Relaxed crystal structures

RuSi4P4 (Cc), relaxed in r2SCAN:
{"group": "Cc", "cell": {"a": 6.365, "b": 18.215, "c": 5.653, "beta": 112.05}, "sites": [["Ru", "4a", 0, 0.8498, 0], ["P", "4a", 0.5814, 0.8452, 0.7134], ["P", "4a", 0.0528, 0.9421, 0.7149], ["P", "4a", 0.0672, 0.7604, 0.7158], ["P", "4a", 0.5759, 0.9488, 0.2162], ["Si", "4a", 0.3894, 0.8434, 0.2739], ["Si", "4a", 0.9551, 0.9382, 0.277], ["Si", "4a", 0.9325, 0.7652, 0.2813], ["Si", "4a", 0.4247, 0.9466, 0.8008]]}

RuP4H4 (C2/m), relaxed in r2SCAN:
{"group": "C2/m", "cell": {"a": 11.792, "b": 3.655, "c": 5.029, "beta": 101.46}, "sites": [["Ru", "2a", 0, 0, 0], ["P", "4i", 0.4644, 0, 0.6863], ["P", "4i", 0.1901, 0, 0.9438], ["H", "4i", 0.348, 0, 0.5433], ["H", "4i", 0.2003, 0, 0.6694]]}

RuSi4P4 (P21), relaxed in r2SCAN:
{"group": "P2_1", "cell": {"a": 5.672, "b": 5.922, "c": 9.495, "beta": 107.51}, "sites": [["Ru", "2a", 0.8996, 0, 0.8023], ["P", "2a", 0.678, 0.0545, -0.0151], ["P", "2a", 0.5025, 0.0653, 0.6227], ["P", "2a", 0.7467, 0.6112, 0.8075], ["P", "2a", 0.8858, 0.0469, 0.3957], ["Si", "2a", 0.2875, 0.9362, 0.9754], ["Si", "2a", 0.1099, 0.9372, 0.632], ["Si", "2a", 0.0523, 0.3724, 0.8125], ["Si", "2a", 0.5117, 0.9492, 0.3963]]}

RuSi2P4 (Cm), relaxed in r2SCAN:
{"group": "Cm", "cell": {"a": 6.504, "b": 7.248, "c": 5.464, "beta": 117.18}, "sites": [["Ru", "2a", 0, 0, 0], ["P", "4b", 0.0623, 0.2297, 0.3396], ["P", "2a", 0.5746, 0, 0.8517], ["P", "2a", 0.4043, 0, 0.1308], ["Si", "4b", 0.9296, 0.2185, 0.6522]]}

RuB2P6 (P1), relaxed in r2SCAN:
{"group": "P1", "cell": {"a": 4.631, "b": 5.315, "c": 5.769, "alpha": 85.9, "beta": 68.46, "gamma": 70.86}, "sites": [["Ru", "1a", 0, 0, 0], ["P", "1a", 0.4092, 0.5954, 0.8483], ["P", "1a", 0.8607, 0.9517, 0.6484], ["P", "1a", 0.6285, 0.7821, 0.2677], ["P", "1a", 0.1819, 0.349, 0.4293], ["P", "1a", 0.6147, 0.4103, 0.1311], ["B", "1a", 0.1639, 0.019, 0.328], ["P", "1a", 0.3452, 0.2251, 0.7525], ["B", "1a", 0.769, 0.6484, 0.555]]}

RuSi4P4 (C2), relaxed in r2SCAN:
{"group": "C2", "cell": {"a": 10.779, "b": 4.911, "c": 11.469, "beta": 92.98}, "sites": [["Ru", "4c", 0.8279, 0, 0.7741], ["P", "4c", 0.6174, 0.107, 0.7148], ["P", "4c", 0.8091, 0.6699, 0.6129], ["P", "4c", 0.7044, 0.659, 0.8917], ["P", "2a", 0, 0.5919, 0], ["P", "2b", 0, 0.1506, 0.5], ["Si", "4c", 0.0287, 0.8897, 0.8425], ["Si", "4c", 0.8383, 0.3155, 0.9282], ["Si", "4c", 0.9396, 0.3303, 0.6714], ["Si", "4c", 0.6533, 0.3725, 0.5604]]}

RuGe4P4 (P1), relaxed in r2SCAN:
{"group": "P1", "cell": {"a": 5.081, "b": 5.783, "c": 6.339, "alpha": 85.69, "beta": 68.44, "gamma": 70.76}, "sites": [["Ru", "1a", 0, 0, 0], ["P", "1a", 0.3693, 0.6085, 0.8821], ["P", "1a", 0.8466, 0.9941, 0.6903], ["P", "1a", 0.6705, 0.7885, 0.2369], ["P", "1a", 0.2362, 0.3704, 0.438], ["Ge", "1a", 0.6435, 0.4195, 0.1188], ["Ge", "1a", 0.1599, 0.0358, 0.3145], ["Ge", "1a", 0.3328, 0.2358, 0.7758], ["Ge", "1a", 0.7633, 0.6675, 0.571]]}
